Relaxed structures from a DFT study of an O vacancy near the interface of amorphous SiO2 on amorphous InGaZnO4 (model 2)

They can include metastable forms and reference structures, such as a clean host or a free molecule. Learned potentials proposed many of the starting structures, and made any amorphous part.

A reaction's end (Ga20H2In20O149Si35Zn20), relaxed in r2SCAN:
246
Lattice="11 0 0 0 11 0 0 0 26.7144" pbc="T T T"
In 8.386 5.761 0.086
In 10.969 9.016 0.062
Zn 9.015 1.143 0.238
O 6.979 1.431 0.183
O 3.494 9.035 0.151
O 7.223 3.933 0.539
Zn 10.725 3.496 0.6
O 6.694 6.891 0.725
O 6.796 9.47 0.902
O 9.722 10.529 1.007
Zn 5.918 0.166 1.084
Ga 2.524 10.506 1.096
Zn 2.636 7.551 1.245
O 9.704 7.781 1.28
Zn 2.37 2.524 1.721
O 3.923 6.206 1.661
O 4.199 0.038 1.792
O 9.549 2.394 1.802
O 1.398 9.171 1.806
O 1.024 4.061 2
O 1.613 0.837 2.15
O 9.058 5.285 2.079
Zn 10.687 6.541 2.343
In 8.471 9.204 2.271
Zn 10.566 0.693 2.443
In 7.866 3.389 2.577
In 5.689 6.608 2.555
O 1.47 6.832 2.949
O 3.536 3.302 2.971
In 2.805 5.214 3.164
O 6.613 1.941 3.374
O 7.434 7.598 3.432
Ga 4.516 10.247 3.461
O 6.71 5.029 3.623
Ga 1.586 8.6 3.63
O 8.955 10.74 3.598
In 0.003 3.593 3.742
O 3.486 8.733 3.684
O 6.331 10.184 3.676
Ga 8.453 5.938 3.811
Zn 4.833 2.381 4.038
O 0.159 1.636 4.227
Zn 1.93 0.858 4.273
O 9.105 4.042 4.4
O 4.393 6.239 4.394
O 10.049 6.676 4.357
O 3.858 0.624 4.494
Ga 7.363 0.598 4.482
O 0.96 10.037 4.645
Zn 6.753 8.63 5.017
O 1.489 4.625 5.06
Zn 10.144 0.131 5.153
Ga 5.692 5.129 5.318
Ga 3.668 7.69 5.431
O 4.521 3.648 5.599
O 1.718 7.784 5.573
O 8.657 1.319 5.669
O 4.967 8.992 5.905
Ga 2.72 3.616 6.132
In 0.21 6.255 6.053
O 6.604 6.702 6.106
O 7.881 9.684 6.149
O 6.161 1.036 6.19
O 2.311 1.805 6.265
In 9.008 3.233 6.418
O 7.014 4.207 6.392
In 4.356 0.083 6.506
Ga 1.193 9.493 6.497
H 10.065 8.14 6.675
O 3.941 6.688 7.022
O 10.993 10.908 6.951
O 9.511 5.301 7.116
Zn 7.824 0.407 7.321
Zn 6.117 2.705 7.282
Ga 7.681 5.765 7.325
O 2.779 9.956 7.267
Ga 0.87 1.467 7.427
O 10.858 3.001 7.434
Ga 8.822 8.784 7.416
Zn 5.543 7.773 7.46
O 2.74 4.122 7.898
H 0.681 8.632 7.869
O 8.013 2.266 8.143
O 1.029 6.153 8.121
Ga 2.943 5.962 8.354
O 8.039 7.395 8.366
O 4.458 0.655 8.59
Zn 0.015 4.529 8.647
O 8.429 10.073 8.747
Zn 3.331 2.519 8.874
O 5.368 3.089 9.002
O 5.428 8.781 9.02
O 1.664 1.425 9.093
O 7.218 5.165 9.082
In 3.572 9.758 9.193
Ga 0.751 7.898 9.317
O 2.626 7.76 9.609
Ga 8.605 2.728 9.805
O 4.159 5.756 9.795
Ga 8.713 6.178 9.789
Ga 5.644 4.656 9.927
Zn 9.847 10.568 9.99
O 9.522 4.402 10.139
O 10.31 7.133 10.137
O 9.955 1.514 10.162
O 0.498 9.591 10.222
In 7.059 8.938 10.265
In 5.277 1.361 10.442
Ga 0.686 2.01 10.518
O 1.058 3.83 10.817
O 3.681 2.649 10.858
O 7.357 2.187 11.097
Ga 3.724 7.095 11.139
O 3.53 10.642 11.076
O 7.915 7.118 11.175
O 6.127 10.633 11.298
O 8.732 9.755 11.512
Ga 2.747 3.941 11.662
O 5.897 4.764 11.758
O 5.351 7.872 11.827
In 1.624 10.187 11.829
Zn 10.602 4.693 11.899
O 0.914 1.159 12.117
O 2.992 5.715 12.234
In 9.692 7.99 12.209
O 2.779 8.312 12.322
In 7.671 0.427 12.412
Zn 6.914 3.408 12.673
In 4.473 9.655 12.733
O 10.826 6.349 12.769
In 6.719 6.431 12.771
Zn 1.481 7.128 13.196
O 2.601 3.457 13.439
O 0.344 9.054 13.373
O 6.195 1.837 13.469
O 8.076 4.757 13.531
O 10.348 3.506 13.601
O 9.004 0.754 13.849
O 8.204 7.599 13.822
O 2.446 10.55 13.846
In 0.96 2.144 13.905
O 5.612 10.485 14.21
In 3.469 5.124 14.262
O 5.287 6.256 14.403
Si 1.157 9.89 14.54
Si 9.176 4.123 14.571
Si 5.621 1.009 14.751
O 0.172 0.102 15.028
O 2.178 6.555 15.087
Si 9.531 0.013 15.151
O 4.168 1.573 15.22
Si 8.194 8.127 15.349
O 8.975 9.525 15.337
O 8.306 3.05 15.425
O 1.647 2.509 15.749
O 9.855 5.04 15.747
Si 5.322 7.257 15.713
O 4.053 8.262 15.651
O 6.629 8.16 15.793
O 1.478 8.974 15.826
O 6.599 1.182 16.047
Si 3.179 2.442 16.135
Si 2.546 7.799 16.082
O 3.888 4.016 16.156
O 9.187 0.813 16.503
Si 7.987 1.886 16.494
O 8.897 7.267 16.507
O 5.127 6.235 16.958
Si 9.402 5.855 17.079
Si 4.659 4.767 17.433
O 3.187 1.963 17.667
O 2.572 7.498 17.654
O 5.914 3.902 17.879
O 8.226 5.098 17.897
O 7.983 2.453 18.004
O 10.563 6.164 18.164
O 0.758 0.783 18.398
Si 7.403 3.858 18.522
O 3.632 4.859 18.65
Si 2.03 1.773 18.776
Si 2.58 7.914 19.218
O 9.875 9.771 19.248
O 1.402 3.185 19.252
O 2.993 9.454 19.465
Si 10.858 0.054 19.552
Si 10.856 6.543 19.72
O 1.127 7.531 19.788
O 2.9 1.082 19.96
O 7.381 3.885 20.132
O 3.644 7.044 20.051
Si 3.794 5.45 20.16
O 9.919 1.134 20.337
O 9.684 7.422 20.434
O 0.126 5.142 20.509
Si 2.559 10.61 20.526
Si 9.289 8.988 20.594
O 0.961 10.518 20.626
Si 1.258 3.982 20.655
O 5.253 5.222 20.733
O 2.654 4.724 21.035
O 7.696 9.049 20.952
Si 6.496 4.442 21.375
Si 9.385 0.59 21.779
O 0.983 2.851 21.778
O 9.818 9.979 21.826
O 7.763 0.537 21.879
O 3.189 10.487 21.979
Si 7.234 10.01 22.21
O 5.886 3.234 22.256
O 7.335 5.477 22.254
O 5.643 9.867 22.312
O 10.026 1.517 22.932
Si 4.396 10.601 23.022
Si 0.453 2.255 23.175
O 4.876 1.094 23.387
O 9.612 4.978 23.397
O 8.812 7.399 23.365
Si 8.256 5.875 23.518
Si 5.313 2.621 23.618
O 7.837 9.731 23.698
O 1.369 1.202 24.021
O 3.958 3.359 24.181
O 0.469 3.472 24.224
O 0.927 6.001 24.281
Si 8.86 8.664 24.377
O 3.873 9.905 24.373
Si 10.769 4.885 24.496
O 6.46 2.796 24.763
O 3.2 7.342 24.811
O 10.296 9.173 24.838
O 7.549 5.625 24.92
Si 2.042 6.365 25.398
Si 3.982 8.654 25.378
O 5.564 8.321 25.456
Si 1.193 1.253 25.649
Si 3.454 3.511 25.71
O 8.145 8.179 25.779
O 2.74 4.945 25.909
O 10.222 4.893 26.044
O 10.771 1.818 26.189
O 2.369 2.349 26.242
O 1.515 10.794 26.256
Si 6.356 2.882 26.383
Si 6.727 8.246 26.543
O 1.281 7.132 26.602
O 4.747 3.158 26.669

A reaction's end (Ga20H2In20O149Si35Zn20), relaxed in r2SCAN:
246
Lattice="11 0 0 0 11 0 0 0 26.7144" pbc="T T T"
O 6.98 1.421 0.145
In 8.398 5.791 0.093
In 10.995 8.99 0.064
Zn 9.021 1.093 0.216
O 3.502 9.058 0.16
O 7.228 3.932 0.514
Zn 10.681 3.477 0.593
O 6.708 6.914 0.752
O 6.798 9.484 0.933
O 9.754 10.49 0.994
Zn 5.902 0.184 1.054
Ga 2.533 10.529 1.124
O 9.72 7.712 1.242
Zn 2.672 7.579 1.271
Zn 2.305 2.578 1.718
O 3.97 6.254 1.705
O 4.224 0.014 1.836
O 9.518 2.355 1.757
O 1.427 9.184 1.837
O 0.959 4.11 2.001
O 9.062 5.244 2.063
O 1.611 0.865 2.157
Zn 10.762 6.43 2.235
In 8.504 9.187 2.26
Zn 10.556 0.715 2.448
In 7.852 3.364 2.539
In 5.734 6.66 2.61
O 3.501 3.331 2.956
O 1.489 6.846 2.959
In 2.851 5.26 3.205
O 6.558 1.936 3.331
O 7.519 7.587 3.474
Ga 4.566 10.24 3.51
O 8.922 10.835 3.515
O 6.714 5.025 3.629
Ga 1.607 8.613 3.663
In 0.006 3.609 3.776
Ga 8.476 5.873 3.792
O 3.51 8.746 3.752
H 10.231 8.954 3.816
O 6.37 10.134 3.79
Zn 4.79 2.393 4.008
H 10.125 8.216 3.974
Zn 1.927 0.853 4.289
O 0.16 1.644 4.255
Ga 7.352 0.641 4.431
O 9.059 3.943 4.364
O 4.433 6.263 4.439
O 10.13 6.44 4.352
O 3.868 0.63 4.509
O 1.005 10.064 4.693
O 1.544 4.601 5.065
Zn 10.098 0.093 5.153
Zn 6.936 8.651 5.161
Ga 5.727 5.132 5.341
Ga 3.703 7.732 5.476
O 4.552 3.642 5.59
O 1.72 7.764 5.583
O 8.624 1.297 5.663
In 0.306 6.182 6.046
O 5.033 9.017 5.98
O 6.64 6.727 6.136
O 8.403 9.506 6.113
O 6.184 0.936 6.247
Ga 2.768 3.613 6.156
O 2.374 1.798 6.314
In 9.013 3.207 6.406
O 7.033 4.221 6.42
In 4.292 0.076 6.531
Ga 1.05 9.447 6.54
O 3.947 6.698 7.044
O 10.968 10.97 6.976
O 9.561 5.268 7.062
Zn 7.877 0.313 7.283
Zn 6.168 2.657 7.279
Ga 7.76 5.803 7.314
O 2.684 9.863 7.287
Ga 0.892 1.489 7.435
O 10.886 3.023 7.401
Zn 5.567 7.744 7.496
Ga 9.318 8.809 7.56
O 2.725 4.171 7.905
O 8.04 2.25 8.136
O 0.996 6.205 8.128
O 8.328 7.388 8.314
Ga 2.928 6.013 8.383
O 4.424 0.618 8.596
Zn 10.966 4.542 8.624
O 8.436 10.083 8.756
Zn 3.331 2.563 8.88
O 5.374 3.091 8.982
O 1.675 1.474 9.103
O 7.181 5.293 9.062
O 5.432 8.718 9.07
Ga 0.646 7.887 9.249
In 3.559 9.71 9.189
O 2.559 7.738 9.561
Ga 8.601 2.723 9.804
O 4.136 5.754 9.82
Ga 8.725 6.215 9.814
Ga 5.647 4.673 9.901
O 0.536 9.636 10.031
Zn 9.852 10.613 10
O 9.498 4.419 10.122
O 9.967 1.544 10.174
In 7.105 9.002 10.232
O 10.362 7.089 10.283
In 5.269 1.352 10.425
Ga 0.697 2.031 10.532
O 3.692 2.656 10.856
O 1.052 3.844 10.855
O 7.351 2.185 11.091
Ga 3.694 7.085 11.149
O 3.514 10.605 11.069
O 7.884 7.173 11.165
O 6.127 10.634 11.283
O 8.769 9.781 11.517
Ga 2.75 3.932 11.676
O 5.912 4.768 11.733
In 1.584 10.152 11.759
Zn 10.593 4.721 11.905
O 5.281 7.862 11.894
O 0.921 1.134 12.11
O 2.978 5.702 12.258
In 9.662 7.981 12.266
O 2.693 8.286 12.275
In 7.649 0.426 12.425
Zn 6.92 3.417 12.661
In 6.69 6.443 12.758
In 4.413 9.645 12.76
O 10.764 6.325 12.885
Zn 1.459 7.067 13.177
O 0.308 9.089 13.311
O 2.617 3.428 13.447
O 6.191 1.855 13.472
O 8.081 4.766 13.518
O 10.345 3.495 13.602
O 8.999 0.753 13.847
O 8.158 7.613 13.831
O 2.454 10.508 13.809
In 0.953 2.137 13.899
O 5.62 10.492 14.183
In 3.476 5.1 14.276
O 5.296 6.229 14.421
Si 1.146 9.877 14.495
Si 9.176 4.129 14.565
Si 5.624 1.01 14.747
O 0.178 0.094 15.007
Si 9.535 0.012 15.145
O 2.171 6.521 15.084
O 4.168 1.553 15.228
O 8.97 9.526 15.34
O 8.297 3.059 15.418
Si 8.17 8.136 15.362
O 4.034 8.249 15.615
O 1.647 2.488 15.746
O 9.852 5.04 15.749
Si 5.309 7.25 15.714
O 6.606 8.169 15.814
O 1.445 8.937 15.768
O 6.61 1.174 16.04
Si 3.176 2.426 16.137
Si 2.527 7.783 16.056
O 3.888 4 16.161
O 9.201 0.824 16.493
Si 7.993 1.89 16.485
O 8.877 7.264 16.505
O 5.099 6.239 16.966
Si 9.399 5.857 17.077
Si 4.654 4.762 17.435
O 2.558 7.518 17.635
O 3.187 1.958 17.672
O 5.918 3.906 17.872
O 8.231 5.098 17.905
O 7.984 2.453 17.998
O 10.561 6.177 18.158
O 0.762 0.787 18.403
Si 7.405 3.857 18.52
O 3.631 4.847 18.655
Si 2.032 1.777 18.783
Si 2.578 7.924 19.201
O 1.408 3.19 19.258
O 9.875 9.78 19.251
O 2.994 9.462 19.453
Si 10.863 0.059 19.556
Si 10.857 6.552 19.715
O 1.13 7.538 19.78
O 2.901 1.087 19.969
O 3.647 7.052 20.024
O 7.375 3.883 20.13
Si 3.797 5.459 20.156
O 9.929 1.143 20.342
O 9.688 7.43 20.436
O 0.129 5.15 20.504
Si 2.564 10.61 20.524
Si 9.293 8.996 20.598
O 0.966 10.517 20.627
Si 1.263 3.992 20.658
O 5.26 5.245 20.73
O 2.656 4.741 21.037
O 7.701 9.058 20.96
Si 6.492 4.446 21.371
Si 9.393 0.599 21.783
O 0.989 2.865 21.785
O 9.825 9.988 21.828
O 7.77 0.548 21.879
O 3.198 10.477 21.974
O 5.858 3.238 22.237
Si 7.245 10.022 22.217
O 7.338 5.461 22.265
O 5.655 9.872 22.323
O 10.035 1.524 22.936
Si 4.4 10.601 23.022
Si 0.462 2.263 23.18
O 4.871 1.097 23.387
O 9.626 5.004 23.405
O 8.79 7.414 23.364
Si 8.257 5.883 23.525
Si 5.302 2.626 23.606
O 7.856 9.757 23.705
O 1.381 1.208 24.023
O 3.948 3.36 24.179
O 0.474 3.48 24.229
O 0.946 6.006 24.307
Si 8.863 8.674 24.383
O 3.874 9.907 24.373
Si 10.779 4.895 24.506
O 6.461 2.812 24.737
O 3.21 7.348 24.833
O 10.312 9.151 24.838
O 7.556 5.64 24.93
Si 2.062 6.362 25.423
Si 3.986 8.667 25.391
O 5.569 8.339 25.474
Si 1.199 1.249 25.65
Si 3.46 3.505 25.714
O 8.141 8.21 25.788
O 2.767 4.948 25.931
O 10.228 4.899 26.05
O 10.768 1.802 26.173
O 2.361 2.359 26.249
O 1.534 10.798 26.268
Si 6.366 2.881 26.358
O 1.309 7.12 26.639
Si 6.73 8.265 26.563
O 4.757 3.137 26.659

A reaction's end (Ga20H2In20O149Si35Zn20), relaxed in r2SCAN:
246
Lattice="11 0 0 0 11 0 0 0 26.7144" pbc="T T T"
In 0.024 9.008 0.044
O 7.011 1.419 0.117
In 8.421 5.757 0.072
O 3.579 9.023 0.128
Zn 9.052 1.115 0.214
O 7.263 3.92 0.511
Zn 10.733 3.478 0.595
O 6.746 6.895 0.741
Zn 5.913 0.141 0.925
O 6.828 9.462 0.901
O 9.769 10.509 0.992
Ga 2.588 10.497 1.066
Zn 2.727 7.505 1.175
O 9.759 7.77 1.26
Zn 2.383 2.54 1.689
O 4.013 6.178 1.657
O 4.262 0.055 1.766
O 9.553 2.358 1.77
O 1.493 9.146 1.751
O 1.03 4.042 1.99
O 9.097 5.269 2.045
O 1.646 0.835 2.097
Zn 10.761 6.505 2.278
In 8.53 9.192 2.266
Zn 10.594 0.688 2.438
In 7.902 3.395 2.553
In 5.742 6.671 2.589
O 1.554 6.796 2.846
O 3.534 3.28 2.983
In 2.879 5.213 3.167
O 6.614 1.98 3.372
Ga 4.625 10.262 3.434
O 7.507 7.62 3.469
Ga 1.767 8.549 3.548
O 6.773 5.045 3.619
O 3.684 8.698 3.585
O 8.993 10.764 3.571
In 0.071 3.587 3.773
Ga 8.513 5.933 3.774
O 6.418 10.165 3.772
Zn 4.832 2.38 4.055
Zn 1.962 0.811 4.159
O 0.208 1.617 4.245
O 10.131 6.631 4.275
Ga 7.384 0.647 4.427
O 9.145 4.005 4.368
O 4.484 6.216 4.4
O 3.876 0.602 4.472
O 1.069 10.01 4.486
O 1.548 4.629 5.058
Zn 10.118 0.104 5.162
Zn 6.927 8.661 5.151
Ga 5.766 5.122 5.318
O 1.946 7.717 5.386
Ga 3.816 7.684 5.424
O 4.563 3.65 5.63
O 8.626 1.293 5.67
In 0.3 6.356 5.971
O 5.052 9.012 5.971
O 6.646 6.719 6.147
O 6.135 0.968 6.229
Ga 2.757 3.638 6.166
H 10.854 8.324 6.339
Ga 1.118 9.41 6.28
O 8.273 9.546 6.251
O 2.426 1.809 6.363
In 9.02 3.211 6.388
O 7.058 4.205 6.393
In 4.252 0.077 6.515
O 0.045 10.899 6.883
O 9.567 5.3 7.038
O 3.972 6.68 7.047
Zn 6.11 2.693 7.247
O 2.644 9.82 7.245
Zn 7.772 0.368 7.319
Ga 7.748 5.77 7.325
Ga 0.898 1.441 7.413
O 10.869 2.973 7.391
Zn 5.567 7.743 7.519
Ga 8.972 8.872 7.776
O 2.633 4.21 7.917
O 7.999 2.259 8.125
O 0.96 6.309 8.099
H 10.492 8.665 8.314
Ga 2.891 6.055 8.367
O 8.2 7.331 8.398
Zn 10.94 4.582 8.511
O 4.392 0.58 8.589
Zn 3.251 2.587 8.883
O 5.289 3.095 8.944
O 8.2 10.158 8.928
O 1.629 1.442 9.114
O 7.152 5.198 9.066
O 5.349 8.688 9.104
In 3.493 9.709 9.174
Ga 0.577 7.828 9.437
O 2.491 7.76 9.618
Ga 8.566 2.692 9.801
O 4.099 5.789 9.816
Ga 5.578 4.662 9.896
Ga 8.652 6.13 9.868
O 9.48 4.361 10.099
Zn 9.707 10.575 10.149
O 9.918 1.499 10.196
O 0.35 9.53 10.302
In 5.231 1.352 10.39
O 10.327 6.9 10.381
In 6.913 8.941 10.417
Ga 0.642 2.026 10.537
O 3.671 2.667 10.854
O 1.038 3.83 10.873
O 7.291 2.16 11.079
O 3.443 10.593 11.063
Ga 3.674 7.098 11.173
O 7.851 7.117 11.214
O 6.017 10.662 11.368
O 8.63 9.723 11.639
Ga 2.729 3.928 11.697
O 5.857 4.768 11.729
In 1.554 10.175 11.835
Zn 10.611 4.788 11.859
O 5.297 7.896 11.892
O 0.894 1.16 12.134
O 2.965 5.705 12.269
In 9.63 7.957 12.318
O 2.711 8.291 12.338
In 7.562 0.429 12.499
Zn 6.883 3.414 12.632
In 6.66 6.411 12.803
In 4.378 9.687 12.784
O 10.759 6.326 12.957
Zn 1.432 7.121 13.245
O 0.306 9.063 13.404
O 6.169 1.886 13.515
O 2.601 3.438 13.472
O 8.032 4.759 13.515
O 10.316 3.527 13.595
O 8.995 0.782 13.841
In 0.907 2.179 13.912
O 8.134 7.577 13.879
O 2.435 10.523 13.857
O 5.608 10.519 14.213
In 3.433 5.125 14.295
O 5.256 6.257 14.44
Si 9.146 4.148 14.557
Si 1.134 9.893 14.562
Si 5.596 1.038 14.783
O 0.153 0.112 15.036
Si 9.509 0.034 15.145
O 2.154 6.558 15.126
O 4.131 1.568 15.237
O 8.921 9.553 15.315
O 8.287 3.072 15.422
Si 8.156 8.148 15.389
O 9.808 5.078 15.735
Si 5.292 7.265 15.745
O 4.027 8.276 15.661
O 1.611 2.513 15.762
O 6.597 8.169 15.856
O 1.453 8.983 15.852
O 6.576 1.21 16.076
Si 3.142 2.446 16.145
Si 2.524 7.809 16.107
O 3.859 4.017 16.176
O 9.166 0.829 16.5
Si 7.975 1.914 16.496
O 8.904 7.321 16.542
O 5.084 6.244 16.986
Si 9.385 5.885 17.078
Si 4.634 4.767 17.451
O 3.17 1.962 17.673
O 2.564 7.509 17.677
O 5.901 3.909 17.88
O 8.193 5.141 17.885
O 7.992 2.489 18.003
O 10.558 6.154 18.163
O 0.754 0.781 18.408
Si 7.395 3.889 18.513
O 3.62 4.854 18.678
Si 2.021 1.775 18.786
Si 2.569 7.92 19.241
O 1.396 3.191 19.253
O 9.884 9.764 19.251
O 2.987 9.458 19.485
Si 10.858 0.052 19.562
Si 10.848 6.538 19.719
O 1.112 7.536 19.799
O 2.896 1.09 19.97
O 7.386 3.922 20.122
O 3.627 7.046 20.075
Si 3.785 5.452 20.183
O 9.913 1.128 20.344
O 9.671 7.412 20.429
O 0.123 5.141 20.513
Si 2.558 10.619 20.541
Si 9.291 8.98 20.592
O 0.96 10.528 20.644
Si 1.253 3.981 20.66
O 5.25 5.241 20.752
O 7.698 9.046 20.945
O 2.647 4.72 21.056
Si 6.504 4.462 21.37
Si 9.39 0.581 21.788
O 0.974 2.84 21.769
O 9.818 9.968 21.827
O 7.768 0.531 21.889
O 3.194 10.5 21.991
O 5.904 3.231 22.226
Si 7.243 10.001 22.208
O 7.347 5.486 22.257
O 5.652 9.86 22.291
O 10.037 1.499 22.942
Si 4.42 10.604 23.012
Si 0.465 2.242 23.172
O 4.913 1.092 23.379
O 9.632 4.973 23.392
O 8.85 7.398 23.36
Si 8.281 5.878 23.514
Si 5.341 2.623 23.592
O 7.843 9.715 23.696
O 1.398 1.195 24.004
O 3.983 3.357 24.153
O 0.488 3.461 24.216
O 0.964 5.986 24.247
Si 8.891 8.666 24.37
O 3.925 9.903 24.369
Si 10.798 4.878 24.483
O 6.495 2.818 24.726
O 3.252 7.333 24.772
O 10.325 9.188 24.823
O 7.572 5.634 24.915
Si 2.085 6.359 25.353
O 5.624 8.296 25.432
Si 4.043 8.636 25.351
Si 1.233 1.243 25.632
Si 3.489 3.507 25.684
O 8.193 8.178 25.78
O 2.783 4.946 25.882
O 10.261 4.892 26.034
O 10.811 1.798 26.177
O 2.404 2.349 26.22
O 1.578 10.784 26.226
Si 6.394 2.883 26.346
Si 6.772 8.234 26.539
O 4.785 3.149 26.638
O 1.335 7.134 26.555

A reaction's end (Ga20H2In20O149Si35Zn20), relaxed in HSE06:
246
Lattice="11 0 0 0 11 0 0 0 26.7144" pbc="T T T"
Zn 8.978 1.03 0.145
O 6.914 1.283 0.066
In 0.027 8.998 0.098
O 3.541 9.1 0.137
O 7.159 3.788 0.467
Zn 10.59 3.444 0.577
O 6.731 6.826 0.718
Zn 5.878 0.018 0.989
O 6.859 9.376 0.973
O 9.765 10.492 0.981
Ga 2.545 10.592 1.115
Zn 2.744 7.628 1.273
O 9.89 7.787 1.407
O 9.413 2.295 1.658
Zn 2.207 2.704 1.716
O 4.047 6.314 1.741
O 4.232 0.009 1.848
O 1.484 9.232 1.822
O 8.976 5.199 1.945
O 0.813 4.203 1.973
O 1.611 0.939 2.119
Zn 10.919 6.303 2.059
In 8.603 9.179 2.292
Zn 10.543 0.789 2.406
In 7.829 3.324 2.526
In 5.814 6.686 2.615
O 1.579 6.891 2.948
O 3.429 3.405 2.962
In 2.954 5.361 3.277
O 6.536 1.942 3.354
O 7.596 7.566 3.487
Ga 4.567 10.286 3.54
O 8.95 10.832 3.529
O 6.721 5.042 3.622
Ga 1.62 8.657 3.638
Ga 8.535 5.837 3.683
O 3.507 8.807 3.796
O 6.366 10.137 3.815
In 0.014 3.805 3.863
Zn 4.76 2.443 3.98
Zn 1.918 0.917 4.233
O 0.183 1.789 4.196
O 10.297 6.121 4.207
H 10.075 8.115 4.192
O 8.995 3.879 4.306
Ga 7.355 0.639 4.421
H 9.936 8.819 4.415
O 3.854 0.678 4.516
O 4.487 6.347 4.465
O 0.983 10.115 4.641
Zn 10.158 0.248 5.11
O 1.609 4.681 5.106
Zn 6.921 8.655 5.179
Ga 5.767 5.171 5.333
Ga 3.701 7.8 5.494
O 4.56 3.713 5.552
O 1.697 7.837 5.577
O 8.603 1.308 5.654
In 0.333 6.253 6.032
O 5.024 9.068 6.014
Ga 2.807 3.67 6.177
O 6.628 6.753 6.169
O 8.334 9.523 6.169
O 6.163 0.969 6.279
O 2.395 1.865 6.334
In 8.979 3.227 6.367
O 7.04 4.251 6.438
In 4.276 0.129 6.547
Ga 1.053 9.524 6.503
O 10.995 0.045 6.93
O 9.56 5.322 6.98
O 3.901 6.768 7.056
Zn 7.861 0.306 7.269
Zn 6.191 2.68 7.306
O 10.86 3.07 7.339
Ga 7.767 5.834 7.323
O 2.676 9.906 7.293
Ga 0.898 1.562 7.427
Zn 5.542 7.772 7.514
Ga 9.311 8.832 7.569
O 2.755 4.218 7.923
O 8.06 2.275 8.131
O 0.978 6.24 8.125
O 8.346 7.397 8.324
Ga 2.918 6.055 8.402
Zn 10.885 4.601 8.543
O 4.403 0.639 8.62
O 8.438 10.097 8.778
Zn 3.321 2.603 8.91
O 5.383 3.115 9.003
O 1.645 1.551 9.104
O 7.181 5.322 9.068
O 5.43 8.738 9.098
In 3.562 9.722 9.189
Ga 0.64 7.902 9.277
O 2.545 7.751 9.57
Ga 8.606 2.738 9.802
O 4.149 5.796 9.824
Ga 8.71 6.248 9.833
Ga 5.649 4.705 9.909
O 0.534 9.653 10.038
Zn 9.847 10.626 10.022
O 9.503 4.444 10.093
O 9.962 1.561 10.199
In 7.108 9.042 10.232
O 10.342 7.125 10.299
In 5.282 1.378 10.415
Ga 0.686 2.041 10.563
O 3.715 2.671 10.879
O 1.053 3.826 10.944
O 7.359 2.204 11.093
O 3.494 10.575 11.076
Ga 3.684 7.084 11.174
O 7.86 7.206 11.176
O 6.128 10.67 11.267
O 8.755 9.793 11.533
Ga 2.754 3.913 11.723
O 5.932 4.792 11.736
In 1.574 10.144 11.77
Zn 10.589 4.726 11.92
O 5.252 7.866 11.937
O 0.927 1.128 12.129
O 2.991 5.686 12.278
In 9.636 7.995 12.283
O 2.665 8.274 12.279
In 7.64 0.443 12.421
Zn 6.912 3.425 12.671
In 6.673 6.462 12.767
In 4.384 9.642 12.764
O 10.737 6.341 12.879
Zn 1.436 7.063 13.191
O 0.295 9.088 13.313
O 6.195 1.85 13.477
O 2.631 3.427 13.492
O 10.339 3.48 13.617
O 8.076 4.751 13.552
O 8.138 7.609 13.844
O 2.441 10.488 13.814
O 8.959 0.696 13.873
In 0.955 2.144 13.907
O 5.585 10.494 14.169
In 3.476 5.107 14.295
O 5.293 6.222 14.439
Si 1.133 9.869 14.497
Si 9.171 4.105 14.582
Si 5.618 1.002 14.742
O 0.163 0.077 15.012
O 2.165 6.519 15.077
O 4.175 1.561 15.232
Si 9.525 10.972 15.161
O 8.311 3.023 15.434
Si 8.158 8.111 15.38
O 8.99 9.478 15.373
O 4.027 8.236 15.629
Si 5.303 7.243 15.73
O 1.646 2.451 15.755
O 9.854 5.01 15.764
O 6.596 8.165 15.83
O 1.439 8.926 15.765
O 6.606 1.141 16.031
Si 3.174 2.417 16.142
Si 2.519 7.774 16.052
O 3.865 3.999 16.172
O 9.187 0.779 16.508
Si 7.987 1.849 16.484
O 8.841 7.213 16.513
O 5.093 6.229 16.975
Si 9.393 5.823 17.087
Si 4.654 4.749 17.434
O 2.539 7.482 17.622
O 3.196 1.943 17.674
O 5.923 3.888 17.829
O 8.246 5.047 17.92
O 7.963 2.405 17.996
O 10.551 6.167 18.161
O 0.776 0.78 18.415
Si 7.394 3.814 18.502
O 3.656 4.831 18.67
Si 2.052 1.76 18.791
Si 2.574 7.907 19.178
O 1.44 3.176 19.267
O 9.892 9.769 19.255
O 2.98 9.449 19.395
Si 10.877 0.047 19.561
Si 10.863 6.539 19.711
O 1.135 7.522 19.77
O 2.921 1.058 19.969
O 3.648 7.054 20.008
O 7.333 3.83 20.106
Si 3.807 5.466 20.158
O 9.94 1.127 20.341
O 9.709 7.424 20.441
O 0.144 5.137 20.491
Si 2.577 10.574 20.497
Si 9.319 8.988 20.601
O 0.982 10.502 20.625
Si 1.282 3.99 20.655
O 5.268 5.274 20.737
O 2.666 4.75 21.039
O 7.733 9.043 20.973
Si 6.492 4.444 21.344
Si 9.412 0.589 21.783
O 1.005 2.869 21.782
O 9.848 9.983 21.827
O 7.795 0.525 21.905
O 3.236 10.368 21.925
O 5.848 3.265 22.232
O 7.404 5.457 22.17
Si 7.292 9.995 22.241
O 5.706 9.842 22.343
O 10.047 1.53 22.923
Si 4.42 10.561 22.98
Si 0.471 2.268 23.171
O 4.819 1.089 23.271
O 9.656 5.004 23.379
O 8.817 7.392 23.359
Si 8.277 5.864 23.458
Si 5.263 2.599 23.557
O 7.907 9.723 23.728
O 1.38 1.208 24.009
O 3.918 3.327 24.15
O 0.485 3.484 24.217
O 0.963 6.002 24.343
Si 8.905 8.628 24.4
O 3.924 9.891 24.35
Si 10.789 4.895 24.497
O 6.414 2.719 24.699
O 7.498 5.578 24.812
O 3.235 7.349 24.851
O 10.347 9.098 24.872
Si 2.096 6.355 25.443
Si 4.028 8.666 25.386
O 5.61 8.334 25.498
Si 1.176 1.257 25.632
Si 3.438 3.477 25.683
O 8.192 8.124 25.796
O 2.821 4.946 25.922
O 10.184 4.885 26.017
O 10.732 1.783 26.126
O 2.297 2.396 26.231
Si 6.301 2.738 26.314
O 1.548 10.822 26.259
O 4.71 3.033 26.621
Si 6.784 8.194 26.567
In 8.255 5.569 26.696
O 1.357 7.09 26.678
